Relaxed structures: P63/mmc TaS2(0001) on P4/ncc Sr3SiO5(101)

19 cells of TaS2(0001) on 2 of Sr3SiO5(101), with [8-1-70] along [010]; the film is strained by +2.1% and −4.7% in the plane and +1.2% along its normal. The learned potential PET-MAD placed the film on the substrate, for up to three pairs of terminations. DFT then relaxed up to 6 Å on each side of the interface, with the rest of the substrate held and the rest of the film rigid, and the same atoms of each slab alone.

The strained slab of P63/mmc TaS2(0001) alone (76 S and 38 Ta atoms), relaxed in r2SCAN+rVV10:
114
Lattice="-13.805 0 0 -6.9025 -12.8065 0 0 0 22.4" pbc="T T F"
S -8.431 -12.495 6.579
S -16.787 -11.821 6.579
S -11.337 -11.147 6.579
S -5.888 -10.473 6.579
S -14.244 -9.799 6.579
S -8.794 -9.125 6.579
S -17.15 -8.45 6.579
S -11.7 -7.777 6.579
S -6.252 -7.102 6.579
S -14.607 -6.428 6.579
S -9.158 -5.754 6.578
S -3.709 -5.081 6.579
S -12.064 -4.406 6.579
S -6.615 -3.732 6.579
S -14.97 -3.058 6.578
S -9.521 -2.385 6.578
S -4.072 -1.71 6.579
S -12.427 -1.036 6.578
S -6.978 -0.363 6.579
Ta -20.391 -12.258 8.149
Ta -14.942 -11.584 8.149
Ta -9.493 -10.911 8.149
Ta -17.849 -10.236 8.15
Ta -12.4 -9.562 8.15
Ta -6.95 -8.887 8.15
Ta -15.306 -8.214 8.15
Ta -9.856 -7.539 8.149
Ta -4.407 -6.866 8.15
Ta -12.762 -6.191 8.149
Ta -7.313 -5.517 8.15
Ta -15.669 -4.843 8.149
Ta -10.219 -4.17 8.149
Ta -4.77 -3.496 8.15
Ta -13.126 -2.822 8.15
Ta -7.677 -2.148 8.15
Ta -2.228 -1.473 8.149
Ta -10.583 -0.799 8.149
Ta -5.133 -0.125 8.149
S -8.43 -12.494 9.713
S -16.786 -11.82 9.712
S -11.336 -11.146 9.713
S -5.887 -10.472 9.712
S -14.243 -9.798 9.712
S -8.793 -9.124 9.712
S -17.149 -8.45 9.712
S -11.7 -7.776 9.712
S -6.251 -7.101 9.713
S -14.606 -6.427 9.712
S -9.157 -5.753 9.713
S -3.708 -5.079 9.713
S -12.063 -4.405 9.713
S -6.614 -3.731 9.713
S -14.97 -3.057 9.713
S -9.52 -2.384 9.713
S -4.071 -1.709 9.713
S -12.426 -1.036 9.713
S -6.977 -0.362 9.712
S -10.308 -12.781 12.692
S -18.663 -12.107 12.692
S -13.214 -11.433 12.692
S -7.765 -10.759 12.692
S -16.12 -10.085 12.692
S -10.671 -9.411 12.692
S -5.222 -8.737 12.692
S -13.577 -8.063 12.692
S -8.128 -7.389 12.692
S -16.483 -6.715 12.692
S -11.034 -6.041 12.692
S -5.585 -5.367 12.692
S -13.941 -4.693 12.692
S -8.491 -4.019 12.692
S -3.042 -3.345 12.692
S -11.398 -2.671 12.692
S -5.948 -1.997 12.692
S -14.304 -1.323 12.692
S -8.854 -0.649 12.692
Ta -6.7 -12.338 14.252
Ta -15.055 -11.664 14.252
Ta -9.606 -10.99 14.252
Ta -17.962 -10.316 14.252
Ta -12.512 -9.642 14.252
Ta -7.063 -8.968 14.252
Ta -15.418 -8.294 14.252
Ta -9.969 -7.62 14.252
Ta -4.52 -6.946 14.252
Ta -12.876 -6.271 14.252
Ta -7.426 -5.598 14.252
Ta -15.782 -4.924 14.252
Ta -10.332 -4.25 14.252
Ta -4.883 -3.575 14.252
Ta -13.239 -2.901 14.252
Ta -7.789 -2.227 14.252
Ta -2.34 -1.553 14.252
Ta -10.696 -0.879 14.252
Ta -5.246 -0.205 14.252
S -10.307 -12.781 15.824
S -18.662 -12.107 15.824
S -13.213 -11.432 15.824
S -7.764 -10.758 15.824
S -16.119 -10.084 15.824
S -10.67 -9.41 15.824
S -5.221 -8.736 15.824
S -13.576 -8.062 15.824
S -8.127 -7.388 15.824
S -16.483 -6.714 15.824
S -11.033 -6.04 15.824
S -5.584 -5.366 15.824
S -13.94 -4.692 15.824
S -8.49 -4.018 15.824
S -3.041 -3.344 15.824
S -11.397 -2.67 15.824
S -5.947 -1.996 15.824
S -14.303 -1.322 15.824
S -8.854 -0.648 15.824

The interface (140 O, 76 S, 28 Si, 84 Sr and 38 Ta atoms), relaxed in r2SCAN+rVV10:
366
Lattice="-13.805 0 0 -6.9025 -12.8065 0 0 0 44.8" pbc="T T F"
O -17.174 -8.936 6.969
O -10.271 -8.936 6.969
O -15.917 -4.313 7.21
O -9.015 -4.313 7.21
O -19.219 -11.606 7.341
O -12.316 -11.606 7.341
Sr -12.343 -8.237 7.495
Sr -5.441 -8.237 7.495
O -11.396 -5.843 7.8
O -4.494 -5.843 7.8
Sr -9.12 -1.799 7.843
Sr -2.217 -1.799 7.843
O -14.769 -12.484 7.961
O -7.866 -12.484 7.961
Sr -16.947 -10.952 8.039
Sr -10.045 -10.952 8.039
Si -10.323 -4.649 8.132
Si -3.42 -4.649 8.132
Si -13.64 -11.282 8.204
Si -6.737 -11.282 8.204
O -14.284 -9.786 8.186
O -7.381 -9.786 8.186
O -11.189 -3.24 8.339
O -4.287 -3.24 8.339
Sr -15.969 -7.661 8.376
Sr -9.067 -7.661 8.376
Sr -13.697 -4.77 8.4
Sr -6.794 -4.77 8.4
Sr -12.426 -1.087 8.61
Sr -5.524 -1.087 8.61
O -13.841 -6.932 9.442
O -6.938 -6.932 9.442
O -10.351 -0.554 9.447
O -3.448 -0.554 9.447
O -16.552 -5.131 9.565
O -9.649 -5.131 9.565
O -18.167 -8.846 9.695
O -11.265 -8.846 9.695
O -13.176 -11.56 9.775
O -6.273 -11.56 9.775
O -14.723 -2.545 9.761
O -7.82 -2.545 9.761
Sr -11.6 -6.356 10.628
Sr -4.698 -6.356 10.628
Sr -15.114 -12.745 10.68
Sr -8.212 -12.745 10.68
O -16.269 -10.513 10.76
O -9.366 -10.513 10.76
O -12.978 -4.29 10.765
O -6.075 -4.29 10.765
Sr -13.766 -9.348 10.894
Sr -6.864 -9.348 10.894
Si -17.302 -9.263 11.012
Si -10.399 -9.263 11.012
Sr -10.399 -2.917 10.993
Sr -3.496 -2.917 10.993
Si -13.761 -2.892 11.057
Si -6.859 -2.892 11.057
O -12.739 -1.634 11.142
O -5.837 -1.634 11.142
O -16.465 -7.915 11.414
O -9.562 -7.915 11.414
Sr -15.126 -5.855 11.42
Sr -8.224 -5.855 11.42
Sr -18.537 -12.243 11.472
Sr -11.634 -12.243 11.472
O -18.332 -9.748 12.184
O -11.43 -9.748 12.184
O -10.354 -4.932 12.339
O -3.451 -4.932 12.339
O -14.53 -3.155 12.48
O -7.627 -3.155 12.48
O -9.629 -0.779 12.502
O -2.726 -0.779 12.502
O -13.805 -11.81 12.643
O -6.902 -11.81 12.643
O -12.729 -6.993 12.798
O -5.826 -6.993 12.798
Sr -15.977 -10.883 13.569
Sr -9.074 -10.883 13.569
O -14.53 -8.859 13.574
O -7.627 -8.859 13.574
Sr -12.525 -4.479 13.569
Sr -5.623 -4.479 13.569
Sr -17.256 -7.377 13.904
Si -13.805 -7.441 13.944
Sr -10.354 -7.377 13.904
Si -6.902 -7.441 13.944
O -11.43 -2.266 13.87
O -4.527 -2.266 13.87
Si -10.354 -1.037 13.944
Si -3.451 -1.037 13.944
O -14.881 -6.212 14.019
O -7.979 -6.212 14.019
Sr -13.805 -1.101 13.985
Sr -6.902 -1.101 13.985
O -17.981 -12.426 14.315
O -11.078 -12.426 14.315
Sr -12.525 -10.402 14.32
Sr -5.623 -10.402 14.32
Sr -9.074 -3.999 14.32
Sr -2.172 -3.999 14.32
O -9.278 -1.485 15.091
O -2.375 -1.485 15.091
O -17.256 -9.475 15.246
O -10.354 -9.475 15.246
O -13.08 -7.699 15.387
O -6.178 -7.699 15.387
O -11.079 -5.323 15.409
O -4.176 -5.323 15.409
O -13.805 -3.546 15.55
O -6.902 -3.546 15.55
O -14.881 -11.536 15.705
O -7.979 -11.536 15.705
Sr -15.085 -9.023 16.476
Sr -8.182 -9.023 16.476
Sr -11.633 -2.619 16.476
Sr -4.731 -2.619 16.476
O -13.08 -0.595 16.481
O -6.178 -0.595 16.481
Sr -17.256 -11.92 16.811
Sr -10.354 -11.92 16.811
O -16.18 -6.809 16.777
O -9.278 -6.809 16.777
Si -13.805 -11.984 16.852
Si -6.902 -11.984 16.852
O -12.729 -10.755 16.926
O -5.826 -10.755 16.926
Sr -13.805 -5.644 16.892
Si -10.354 -5.58 16.852
Sr -6.902 -5.644 16.892
Si -3.451 -5.58 16.852
Sr -11.633 -8.542 17.227
Sr -4.731 -8.542 17.227
O -9.629 -4.162 17.222
O -2.726 -4.162 17.222
Sr -8.182 -2.138 17.227
Sr -1.28 -2.138 17.227
O -11.43 -6.028 17.998
O -4.527 -6.028 17.998
O -10.354 -1.211 18.153
O -3.451 -1.211 18.153
O -14.53 -12.242 18.294
O -7.627 -12.242 18.294
O -16.531 -9.866 18.316
O -9.629 -9.866 18.316
O -13.805 -8.089 18.457
O -6.902 -8.089 18.457
O -12.729 -3.273 18.612
O -5.826 -3.273 18.612
Sr -15.977 -7.162 19.383
Sr -9.074 -7.162 19.383
O -14.53 -5.138 19.388
O -7.627 -5.138 19.388
Sr -12.525 -0.759 19.383
Sr -5.623 -0.759 19.383
O -18.332 -11.352 19.684
O -11.43 -11.352 19.684
Sr -10.354 -3.657 19.718
Sr -3.451 -3.657 19.718
Sr -13.805 -10.187 19.799
Sr -6.902 -10.187 19.799
Si -17.256 -10.124 19.759
Si -10.354 -10.124 19.759
Si -13.805 -3.72 19.759
Si -6.902 -3.72 19.759
O -14.881 -2.492 19.833
O -7.979 -2.492 19.833
O -17.981 -8.706 20.129
O -11.079 -8.706 20.129
Sr -12.525 -6.682 20.134
Sr -5.623 -6.682 20.134
Sr -9.074 -0.278 20.134
Sr -2.172 -0.278 20.134
O -16.18 -10.571 20.905
O -9.278 -10.571 20.905
O -10.354 -5.755 21.06
O -3.451 -5.755 21.06
O -13.806 -12.554 21.192
O -6.905 -12.542 21.209
O -13.08 -3.978 21.201
O -6.178 -3.978 21.201
O -11.078 -1.602 21.223
O -4.176 -1.602 21.223
O -7.998 -7.932 21.635
O -14.896 -7.89 21.654
Sr -18.514 -11.735 22.235
O -12.927 -9.618 22.247
Sr -15.063 -5.314 22.242
Sr -11.656 -11.732 22.266
Sr -8.175 -5.337 22.269
O -6.01 -9.607 22.38
Sr -17.346 -8.175 22.599
Sr -10.445 -8.246 22.649
O -9.286 -3.144 22.599
O -2.36 -3.099 22.591
Sr -13.85 -1.804 22.648
Si -13.733 -8.286 22.738
Si -10.303 -1.87 22.655
Sr -6.981 -1.817 22.658
Si -3.399 -1.845 22.667
Si -6.869 -8.267 22.766
O -12.752 -6.98 22.822
O -5.91 -6.943 22.825
O -9.486 -0.477 22.923
O -2.625 -0.426 22.932
Sr -15.011 -11.172 23.009
Sr -8.134 -11.184 23.026
Sr -11.594 -4.763 22.995
Sr -4.721 -4.727 23.011
O -9.772 -6.226 23.787
O -16.663 -6.127 23.761
O -13.181 -12.553 23.866
O -20.025 -12.454 23.902
O -11.314 -2.213 23.895
O -4.364 -2.214 23.948
O -14.292 -8.665 24.234
O -17.251 -10.606 24.263
O -7.487 -8.619 24.254
O -10.384 -10.58 24.441
O -13.844 -4.345 24.356
O -6.898 -4.304 24.412
O -0.814 -1.458 25.224
Sr -5.55 -10.025 25.27
O -17.977 -7.817 25.291
Si -17.128 -6.407 25.303
Sr -8.931 -3.683 25.337
Sr -2.064 -3.684 25.265
O -7.73 -1.444 25.334
Si -10.209 -6.383 25.358
Si -13.69 -0.091 25.381
Si -6.827 -0.054 25.377
Sr -10.047 -0.008 25.41
Sr -10.049 -12.796 25.464
O -11.042 -7.791 25.508
Sr -12.459 -9.993 25.643
Sr -13.404 -6.487 25.559
Sr -6.478 -6.492 25.596
O -11.167 -5.052 25.581
O -4.275 -5.1 25.62
O -14.693 -11.552 25.659
O -7.734 -11.6 25.742
Sr -15.942 -9.196 25.936
Sr -12.551 -2.934 25.877
Sr -5.607 -2.896 25.988
Sr -8.97 -9.226 26.131
O -15.756 -6.479 26.127
O -8.819 -6.301 26.164
O -12.345 -0.432 26.207
O -5.481 -0.234 26.246
O -13.91 -8.403 27.24
O -6.298 -8.75 27.297
S -3.736 -3.325 28.536
S -16.878 -10.136 28.62
S -17.248 -6.761 28.577
S -6.31 -5.354 28.614
S -14.594 -4.673 28.558
S -9.238 -4.023 28.648
S -9.587 -0.655 28.624
S -10.959 -12.764 28.718
S -19.38 -12.072 28.745
S -13.87 -11.451 28.684
S -11.328 -9.445 28.682
S -8.852 -7.441 28.733
S -11.739 -6.069 28.679
S -12.098 -2.64 28.744
S -6.669 -1.988 28.683
S -1.186 -1.295 28.662
S -8.497 -10.759 28.78
S -6.062 -8.748 28.846
S -14.177 -8.175 28.77
Ta -15.418 -6.439 30.113
Ta -15.047 -9.969 30.238
Ta -17.815 -8.493 30.204
Ta -4.408 -5.116 30.151
Ta -12.804 -4.463 30.244
Ta -7.391 -3.799 30.228
Ta -1.933 -3.129 30.165
Ta -4.776 -1.787 30.214
Ta -7.776 -0.404 30.229
Ta -9.133 -12.591 30.326
Ta -17.512 -11.908 30.275
Ta -12.065 -11.211 30.29
Ta -12.313 -7.855 30.287
Ta -7.079 -7.041 30.291
Ta -9.883 -5.831 30.256
Ta -10.23 -2.413 30.266
Ta -13.201 -1.054 30.293
Ta -6.675 -10.657 30.356
Ta -9.548 -9.153 30.365
S -14.313 -8.052 31.627
S -5.933 -8.709 31.694
S -17.194 -6.703 31.739
S -14.667 -4.725 31.713
S -3.733 -3.373 31.74
S -6.641 -1.993 31.747
S -13.919 -11.461 31.816
S -16.862 -10.083 31.807
S -11.743 -6.024 31.816
S -6.231 -5.303 31.766
S -9.207 -4.024 31.798
S -12.099 -2.684 31.8
S -1.212 -1.413 31.825
S -9.553 -0.664 31.833
S -4.128 -0.024 31.82
S -19.329 -12.141 31.892
S -8.513 -10.78 31.909
S -11.408 -9.449 31.881
S -8.839 -7.37 31.898
S -7.491 -12.388 34.765
S -15.846 -11.714 34.765
S -10.397 -11.04 34.765
S -18.753 -10.366 34.765
S -13.303 -9.692 34.765
S -7.854 -9.018 34.765
S -16.21 -8.344 34.765
S -10.76 -7.67 34.765
S -5.311 -6.996 34.765
S -13.667 -6.322 34.765
S -8.217 -5.648 34.765
S -2.768 -4.974 34.765
S -11.124 -4.3 34.765
S -5.674 -3.626 34.765
S -14.03 -2.951 34.765
S -8.581 -2.277 34.765
S -3.131 -1.603 34.765
S -11.487 -0.929 34.765
S -6.037 -0.255 34.765
Ta -9.332 -12.618 36.325
Ta -17.688 -11.944 36.325
Ta -12.238 -11.27 36.325
Ta -6.789 -10.596 36.325
Ta -15.145 -9.922 36.325
Ta -9.695 -9.248 36.325
Ta -18.051 -8.574 36.325
Ta -12.602 -7.9 36.325
Ta -7.152 -7.226 36.325
Ta -15.508 -6.552 36.325
Ta -10.059 -5.878 36.325
Ta -4.609 -5.204 36.325
Ta -12.965 -4.53 36.325
Ta -7.515 -3.856 36.325
Ta -2.066 -3.182 36.325
Ta -10.422 -2.508 36.325
Ta -4.973 -1.834 36.325
Ta -13.328 -1.16 36.325
Ta -7.879 -0.486 36.325
S -7.49 -12.387 37.897
S -15.845 -11.713 37.897
S -10.396 -11.039 37.897
S -18.752 -10.365 37.897
S -13.303 -9.691 37.897
S -7.853 -9.017 37.897
S -16.209 -8.343 37.897
S -10.759 -7.669 37.897
S -5.31 -6.995 37.897
S -13.666 -6.321 37.897
S -8.216 -5.647 37.897
S -2.767 -4.973 37.897
S -11.123 -4.299 37.897
S -5.673 -3.625 37.897
S -14.029 -2.951 37.897
S -8.58 -2.277 37.897
S -3.13 -1.603 37.897
S -11.486 -0.929 37.897
S -6.037 -0.255 37.897
